Relaxed structures from a DFT study of Ni(PF3)4 adsorbed on Ni/Si-terminated NiSi(111) precovered with 2.6 Si per nm²

They can include metastable forms and reference structures, such as a clean host or a free molecule. Learned potentials proposed many of the starting structures, and made any amorphous part.

A slab (F12Ni57P4Si68), relaxed in rev-vdW-DF2 with the first 68 atoms held:
141
Lattice="12.7812 0 0 -2.3901 12.0786 0 0 0 30" pbc="T T F"
Si 12.391 1.375 6
Si 5.402 4.395 6
Si 11.195 7.415 6
Si 4.207 10.434 6
Ni 7.761 0.351 6.214
Ni 0.773 3.371 6.214
Ni 6.566 6.391 6.214
Ni -0.422 9.41 6.214
Si 2.795 2.331 6.349
Si 8.588 5.351 6.349
Si 1.6 8.37 6.349
Si 7.393 11.39 6.349
Si 8.068 2.721 6.425
Si 1.08 5.741 6.425
Si 6.873 8.76 6.425
Si -0.115 11.78 6.425
Ni 10.09 1.681 6.56
Ni 3.102 4.701 6.56
Ni 8.895 7.721 6.56
Ni 1.907 10.74 6.56
Si 5.46 0.657 6.774
Si 11.253 3.677 6.774
Si 4.265 6.697 6.774
Si 10.058 9.716 6.774
Ni 4.741 2.824 7.511
Ni 10.534 5.844 7.511
Ni 3.546 8.863 7.511
Ni 9.339 11.883 7.511
Ni 1.213 1.257 7.78
Ni 7.007 4.277 7.78
Ni 0.018 7.296 7.78
Ni 5.811 10.316 7.78
Si 7.483 0.404 8.517
Si 0.494 3.424 8.517
Si 6.288 6.443 8.517
Si -0.701 9.463 8.517
Ni 8.646 2.4 8.731
Ni 1.658 5.42 8.731
Ni 7.451 8.439 8.731
Ni 0.463 11.459 8.731
Si 10.668 1.36 8.866
Si 3.16 1.75 8.942
Si 3.68 4.379 8.866
Si 8.953 4.77 8.942
Si 9.473 7.399 8.866
Si 1.965 7.789 8.942
Si 2.485 10.419 8.866
Si 7.758 10.809 8.942
Ni 5.182 0.71 9.077
Ni 10.975 3.73 9.077
Ni 3.987 6.749 9.077
Ni 9.78 9.769 9.077
Si 6.345 2.706 9.291
Si -0.643 5.725 9.291
Si 5.15 8.745 9.291
Si -1.838 11.765 9.291
Ni -0.167 1.853 10.028
Ni 5.627 4.873 10.028
Ni -1.362 7.892 10.028
Ni 4.432 10.912 10.028
Ni 9.087 0.286 10.296
Ni 2.099 3.305 10.296
Ni 7.892 6.325 10.296
Ni 0.903 9.345 10.296
Si 8.368 2.453 11.033
Si 1.38 5.472 11.033
Si 7.173 8.492 11.033
Si 0.185 11.512 11.033
Ni 3.743 1.423 11.24
Ni 9.537 4.442 11.239
Ni 2.548 7.462 11.24
Ni 8.342 10.482 11.241
Si 5.754 0.365 11.425
Si 11.035 0.772 11.443
Si 11.552 3.387 11.425
Si 4.047 3.792 11.443
Si 4.56 6.405 11.426
Si 9.841 6.812 11.443
Si 10.356 9.425 11.427
Si 2.852 9.831 11.444
Ni 6.065 2.748 11.604
Ni -0.922 5.768 11.605
Ni 4.871 8.787 11.605
Ni -2.117 11.807 11.605
Si 1.448 1.724 11.796
Si 7.243 4.742 11.791
Si 0.253 7.764 11.797
Si 6.048 10.782 11.794
Ni 7.7 0.881 12.539
Ni 0.715 3.904 12.546
Ni 6.505 6.921 12.543
Ni -0.481 9.944 12.548
Ni 9.918 2.283 12.81
Ni 2.929 5.302 12.809
Ni 8.723 8.322 12.809
Ni 1.735 11.341 12.809
Si 3.456 1.422 13.577
Si 9.249 4.444 13.575
Si 2.262 7.46 13.578
Si 8.056 10.477 13.581
Ni 11.467 0.447 13.72
Ni 4.478 3.468 13.72
Ni 10.271 6.489 13.72
Ni 3.284 9.506 13.722
Ni 1.056 1.574 13.998
Si 6.272 2.175 13.989
Si 11.911 2.76 14.017
Ni 6.848 4.594 13.988
Si -0.713 5.198 13.992
Si 4.92 5.779 14.025
Ni -0.14 7.614 13.998
Si 5.085 8.219 13.994
Si 10.714 8.799 14.027
Ni 5.652 10.632 13.993
Si -1.907 11.238 13.994
Si 3.725 11.817 14.026
Si 9.249 0.515 14.322
Si 2.261 3.539 14.341
Si 8.052 6.561 14.332
Si 1.067 9.578 14.338
Si 8.405 2.683 14.928
Si 1.418 5.708 14.944
Si 0.226 11.747 14.943
Si 7.215 8.729 14.955
F 11.122 3.183 17.343
F 9.817 5.184 17.275
F 5.586 2.857 17.399
F 6.535 5.047 17.523
F 7.385 0.158 17.584
F 9.767 0.242 17.77
P 10.027 3.926 18.207
P 6.554 3.69 18.329
P 8.49 0.825 18.494
Ni 8.378 2.869 18.964
F 11.007 4.601 19.248
F 5.496 4.084 19.436
F 6.045 11.869 19.688
P 8.444 3.037 21.059
F 8.394 4.47 21.718
F 9.697 2.477 21.837
F 7.317 2.352 21.923

A slab (F12Ni57P4Si68), relaxed in rev-vdW-DF2 with the first 68 atoms held:
141
Lattice="12.7812 0 0 -2.3901 12.0786 0 0 0 30" pbc="T T F"
Si 12.391 1.375 6
Si 5.402 4.395 6
Si 11.195 7.415 6
Si 4.207 10.434 6
Ni 7.761 0.351 6.214
Ni 0.773 3.371 6.214
Ni 6.566 6.391 6.214
Ni -0.422 9.41 6.214
Si 2.795 2.331 6.349
Si 8.588 5.351 6.349
Si 1.6 8.37 6.349
Si 7.393 11.39 6.349
Si 8.068 2.721 6.425
Si 1.08 5.741 6.425
Si 6.873 8.76 6.425
Si -0.115 11.78 6.425
Ni 10.09 1.681 6.56
Ni 3.102 4.701 6.56
Ni 8.895 7.721 6.56
Ni 1.907 10.74 6.56
Si 5.46 0.657 6.774
Si 11.253 3.677 6.774
Si 4.265 6.697 6.774
Si 10.058 9.716 6.774
Ni 4.741 2.824 7.511
Ni 10.534 5.844 7.511
Ni 3.546 8.863 7.511
Ni 9.339 11.883 7.511
Ni 1.213 1.257 7.78
Ni 7.007 4.277 7.78
Ni 0.018 7.296 7.78
Ni 5.811 10.316 7.78
Si 7.483 0.404 8.517
Si 0.494 3.424 8.517
Si 6.288 6.443 8.517
Si -0.701 9.463 8.517
Ni 8.646 2.4 8.731
Ni 1.658 5.42 8.731
Ni 7.451 8.439 8.731
Ni 0.463 11.459 8.731
Si 10.668 1.36 8.866
Si 3.16 1.75 8.942
Si 3.68 4.379 8.866
Si 8.953 4.77 8.942
Si 9.473 7.399 8.866
Si 1.965 7.789 8.942
Si 2.485 10.419 8.866
Si 7.758 10.809 8.942
Ni 5.182 0.71 9.077
Ni 10.975 3.73 9.077
Ni 3.987 6.749 9.077
Ni 9.78 9.769 9.077
Si 6.345 2.706 9.291
Si -0.643 5.725 9.291
Si 5.15 8.745 9.291
Si -1.838 11.765 9.291
Ni -0.167 1.853 10.028
Ni 5.627 4.873 10.028
Ni -1.362 7.892 10.028
Ni 4.432 10.912 10.028
Ni 9.087 0.286 10.296
Ni 2.099 3.305 10.296
Ni 7.892 6.325 10.296
Ni 0.903 9.345 10.296
Si 8.368 2.453 11.033
Si 1.38 5.472 11.033
Si 7.173 8.492 11.033
Si 0.185 11.512 11.033
Ni 3.742 1.423 11.24
Ni 9.537 4.442 11.239
Ni 2.548 7.462 11.24
Ni 8.342 10.482 11.241
Si 5.754 0.365 11.425
Si 11.036 0.773 11.44
Si 11.552 3.386 11.426
Si 4.047 3.792 11.444
Si 4.56 6.404 11.427
Si 9.841 6.811 11.442
Si 10.356 9.424 11.427
Si 2.852 9.831 11.444
Ni 6.065 2.748 11.605
Ni -0.922 5.768 11.605
Ni 4.871 8.787 11.606
Ni -2.117 11.806 11.604
Si 1.447 1.725 11.796
Si 7.242 4.743 11.793
Si 0.253 7.764 11.797
Si 6.048 10.782 11.793
Ni 7.7 0.882 12.54
Ni 0.715 3.905 12.547
Ni 6.504 6.921 12.543
Ni -0.482 9.943 12.548
Ni 9.918 2.281 12.809
Ni 2.929 5.301 12.81
Ni 8.723 8.32 12.807
Ni 1.734 11.34 12.809
Si 3.455 1.42 13.577
Si 9.249 4.443 13.574
Si 2.26 7.459 13.577
Si 8.057 10.473 13.581
Ni 11.467 0.443 13.715
Ni 4.476 3.467 13.723
Ni 10.27 6.487 13.722
Ni 3.282 9.504 13.722
Ni 1.055 1.572 13.998
Si 6.271 2.175 13.99
Si 11.91 2.757 14.021
Ni 6.847 4.592 13.991
Si -0.716 5.196 13.993
Si 4.92 5.778 14.029
Ni -0.141 7.611 13.998
Si 5.082 8.215 13.995
Si 10.713 8.798 14.027
Ni 5.649 10.626 13.991
Si -1.908 11.236 13.995
Si 3.724 11.816 14.024
Si 9.248 0.505 14.318
Si 2.259 3.537 14.34
Si 8.049 6.559 14.33
Si 1.065 9.577 14.338
Si 8.412 2.675 14.918
Si 1.416 5.705 14.94
Si 0.225 11.747 14.945
Si 7.214 8.728 14.953
F 10.623 4.473 17.25
F 11.426 1.359 17.363
F 6.689 0.645 17.526
F 6.057 2.945 17.621
F 8.388 5.248 17.592
F 7.385 11.737 17.654
P 9.453 4.323 18.302
P 10.277 0.971 18.375
P 6.945 1.917 18.427
Ni 8.9 2.424 19.004
F 9.981 5.378 19.353
F 11.182 0.278 19.471
F 5.9 1.582 19.566
P 8.949 2.485 21.106
F 10.265 2.971 21.827
F 8.723 1.154 21.922
F 7.919 3.398 21.877

A slab (F12Ni57P4Si68), relaxed in rev-vdW-DF2 with the first 68 atoms held:
141
Lattice="12.7812 0 0 -2.3901 12.0786 0 0 0 30" pbc="T T F"
Si 12.391 1.375 6
Si 5.402 4.395 6
Si 11.195 7.415 6
Si 4.207 10.434 6
Ni 7.761 0.351 6.214
Ni 0.773 3.371 6.214
Ni 6.566 6.391 6.214
Ni -0.422 9.41 6.214
Si 2.795 2.331 6.349
Si 8.588 5.351 6.349
Si 1.6 8.37 6.349
Si 7.393 11.39 6.349
Si 8.068 2.721 6.425
Si 1.08 5.741 6.425
Si 6.873 8.76 6.425
Si -0.115 11.78 6.425
Ni 10.09 1.681 6.56
Ni 3.102 4.701 6.56
Ni 8.895 7.721 6.56
Ni 1.907 10.74 6.56
Si 5.46 0.657 6.774
Si 11.253 3.677 6.774
Si 4.265 6.697 6.774
Si 10.058 9.716 6.774
Ni 4.741 2.824 7.511
Ni 10.534 5.844 7.511
Ni 3.546 8.863 7.511
Ni 9.339 11.883 7.511
Ni 1.213 1.257 7.78
Ni 7.007 4.277 7.78
Ni 0.018 7.296 7.78
Ni 5.811 10.316 7.78
Si 7.483 0.404 8.517
Si 0.494 3.424 8.517
Si 6.288 6.443 8.517
Si -0.701 9.463 8.517
Ni 8.646 2.4 8.731
Ni 1.658 5.42 8.731
Ni 7.451 8.439 8.731
Ni 0.463 11.459 8.731
Si 10.668 1.36 8.866
Si 3.16 1.75 8.942
Si 3.68 4.379 8.866
Si 8.953 4.77 8.942
Si 9.473 7.399 8.866
Si 1.965 7.789 8.942
Si 2.485 10.419 8.866
Si 7.758 10.809 8.942
Ni 5.182 0.71 9.077
Ni 10.975 3.73 9.077
Ni 3.987 6.749 9.077
Ni 9.78 9.769 9.077
Si 6.345 2.706 9.291
Si -0.643 5.725 9.291
Si 5.15 8.745 9.291
Si -1.838 11.765 9.291
Ni -0.167 1.853 10.028
Ni 5.627 4.873 10.028
Ni -1.362 7.892 10.028
Ni 4.432 10.912 10.028
Ni 9.087 0.286 10.296
Ni 2.099 3.305 10.296
Ni 7.892 6.325 10.296
Ni 0.903 9.345 10.296
Si 8.368 2.453 11.033
Si 1.38 5.472 11.033
Si 7.173 8.492 11.033
Si 0.185 11.512 11.033
Ni 3.744 1.423 11.241
Ni 9.536 4.443 11.24
Ni 2.549 7.462 11.239
Ni 8.341 10.482 11.24
Si 5.758 0.366 11.427
Si 11.036 0.772 11.443
Si 11.548 3.385 11.425
Si 4.047 3.792 11.443
Si 4.563 6.406 11.425
Si 9.84 6.812 11.443
Si 10.353 9.424 11.426
Si 2.852 9.832 11.443
Ni 6.066 2.748 11.605
Ni -0.923 5.767 11.604
Ni 4.871 8.788 11.605
Ni -2.117 11.807 11.605
Si 1.449 1.723 11.794
Si 7.241 4.744 11.796
Si 0.255 7.762 11.791
Si 6.046 10.784 11.797
Ni 7.702 0.885 12.548
Ni 0.712 3.901 12.54
Ni 6.508 6.924 12.546
Ni -0.483 9.941 12.543
Ni 9.918 2.282 12.808
Ni 2.929 5.303 12.811
Ni 8.722 8.322 12.809
Ni 1.735 11.341 12.808
Si 3.458 1.418 13.581
Si 9.248 4.441 13.577
Si 2.26 7.464 13.575
Si 8.055 10.48 13.578
Ni 11.467 0.447 13.722
Ni 4.479 3.467 13.72
Ni 10.27 6.488 13.72
Ni 3.283 9.508 13.72
Ni 1.054 1.573 13.994
Si 6.276 2.179 13.994
Si 11.907 2.758 14.025
Ni 6.848 4.594 13.998
Si -0.719 5.194 13.989
Si 4.922 5.78 14.018
Ni -0.141 7.614 13.988
Si 5.08 8.218 13.992
Si 10.713 8.799 14.025
Ni 5.653 10.634 13.998
Si -1.904 11.238 13.994
Si 3.725 11.819 14.027
Si 9.25 0.519 14.338
Si 2.261 3.534 14.325
Si 8.054 6.559 14.34
Si 1.063 9.58 14.331
Si 8.409 2.688 14.943
Si 1.414 5.702 14.926
Si 7.212 8.728 14.945
Si 0.227 11.748 14.955
F 2.836 8.184 17.267
F 11.307 6.021 17.379
F 4.078 6.145 17.37
F 0.236 3.267 17.548
F -0.453 8.177 17.519
F 2.612 3.248 17.8
P 2.995 6.929 18.213
P -0.485 6.817 18.319
P 1.342 3.885 18.489
Ni 1.305 5.931 18.961
F 3.983 7.584 19.26
F 11.245 7.242 19.42
F 1.208 2.853 19.68
P 1.367 6.093 21.057
F 1.347 7.525 21.72
F 2.602 5.501 21.839
F 0.219 5.432 21.913

A slab (F12Ni57P4Si68), relaxed in rev-vdW-DF2 with the first 68 atoms held:
141
Lattice="12.7812 0 0 -2.3901 12.0786 0 0 0 30" pbc="T T F"
Si 12.391 1.375 6
Si 5.402 4.395 6
Si 11.195 7.415 6
Si 4.207 10.434 6
Ni 7.761 0.351 6.214
Ni 0.773 3.371 6.214
Ni 6.566 6.391 6.214
Ni -0.422 9.41 6.214
Si 2.795 2.331 6.349
Si 8.588 5.351 6.349
Si 1.6 8.37 6.349
Si 7.393 11.39 6.349
Si 8.068 2.721 6.425
Si 1.08 5.741 6.425
Si 6.873 8.76 6.425
Si -0.115 11.78 6.425
Ni 10.09 1.681 6.56
Ni 3.102 4.701 6.56
Ni 8.895 7.721 6.56
Ni 1.907 10.74 6.56
Si 5.46 0.657 6.774
Si 11.253 3.677 6.774
Si 4.265 6.697 6.774
Si 10.058 9.716 6.774
Ni 4.741 2.824 7.511
Ni 10.534 5.844 7.511
Ni 3.546 8.863 7.511
Ni 9.339 11.883 7.511
Ni 1.213 1.257 7.78
Ni 7.007 4.277 7.78
Ni 0.018 7.296 7.78
Ni 5.811 10.316 7.78
Si 7.483 0.404 8.517
Si 0.494 3.424 8.517
Si 6.288 6.443 8.517
Si -0.701 9.463 8.517
Ni 8.646 2.4 8.731
Ni 1.658 5.42 8.731
Ni 7.451 8.439 8.731
Ni 0.463 11.459 8.731
Si 10.668 1.36 8.866
Si 3.16 1.75 8.942
Si 3.68 4.379 8.866
Si 8.953 4.77 8.942
Si 9.473 7.399 8.866
Si 1.965 7.789 8.942
Si 2.485 10.419 8.866
Si 7.758 10.809 8.942
Ni 5.182 0.71 9.077
Ni 10.975 3.73 9.077
Ni 3.987 6.749 9.077
Ni 9.78 9.769 9.077
Si 6.345 2.706 9.291
Si -0.643 5.725 9.291
Si 5.15 8.745 9.291
Si -1.838 11.765 9.291
Ni -0.167 1.853 10.028
Ni 5.627 4.873 10.028
Ni -1.362 7.892 10.028
Ni 4.432 10.912 10.028
Ni 9.087 0.286 10.296
Ni 2.099 3.305 10.296
Ni 7.892 6.325 10.296
Ni 0.903 9.345 10.296
Si 8.368 2.453 11.033
Si 1.38 5.472 11.033
Si 7.173 8.492 11.033
Si 0.185 11.512 11.033
Ni 3.744 1.423 11.241
Ni 9.535 4.443 11.24
Ni 2.549 7.462 11.241
Ni 8.341 10.482 11.24
Si 5.758 0.368 11.425
Si 11.035 0.773 11.443
Si 11.546 3.384 11.425
Si 4.048 3.793 11.442
Si 4.564 6.407 11.426
Si 9.84 6.811 11.444
Si 10.352 9.424 11.424
Si 2.851 9.832 11.444
Ni 6.066 2.749 11.605
Ni -0.923 5.767 11.605
Ni 4.871 8.788 11.605
Ni -2.118 11.807 11.604
Si 1.45 1.722 11.791
Si 7.241 4.745 11.797
Si 0.255 7.762 11.794
Si 6.046 10.784 11.796
Ni 7.703 0.886 12.548
Ni 0.71 3.9 12.538
Ni 6.507 6.925 12.549
Ni -0.483 9.939 12.538
Ni 9.918 2.283 12.81
Ni 2.93 5.304 12.806
Ni 8.723 8.321 12.808
Ni 1.734 11.343 12.813
Si 3.456 1.427 13.578
Si 9.25 4.441 13.578
Si 2.262 7.458 13.582
Si 8.055 10.481 13.578
Ni 11.466 0.449 13.721
Ni 4.478 3.471 13.72
Ni 10.273 6.487 13.722
Ni 3.282 9.507 13.72
Ni 1.054 1.576 13.989
Si 6.272 2.179 13.995
Si 11.908 2.761 14.028
Ni 6.848 4.595 13.998
Si -0.706 5.2 13.994
Si 4.92 5.782 14.027
Ni -0.141 7.613 13.994
Si 5.08 8.22 13.995
Si 10.713 8.799 14.021
Ni 5.654 10.634 13.998
Si -1.908 11.237 13.986
Si 3.727 11.819 14.018
Si 9.25 0.519 14.341
Si 2.256 3.547 14.32
Si 8.055 6.559 14.338
Si 1.063 9.575 14.328
Si 8.406 2.687 14.94
Si 7.214 8.728 14.943
Si 0.222 11.748 14.933
Si 1.423 5.713 14.961
F 3.545 2.383 17.412
F 10.266 11.312 17.429
F 3 11.809 17.387
F -1.155 9.352 17.522
F 1.166 2.214 17.561
F 2.115 9.607 17.663
P -1.397 10.676 18.347
P 2.448 1.748 18.355
P 2.066 11.012 18.381
Ni 0.232 11.835 18.989
F 2.438 2.881 19.458
F 10.429 10.068 19.451
F 3.147 10.718 19.496
P 0.208 11.841 21.091
F 1.32 0.302 21.843
F 3.687 0.595 21.871
F 0.367 10.477 21.869
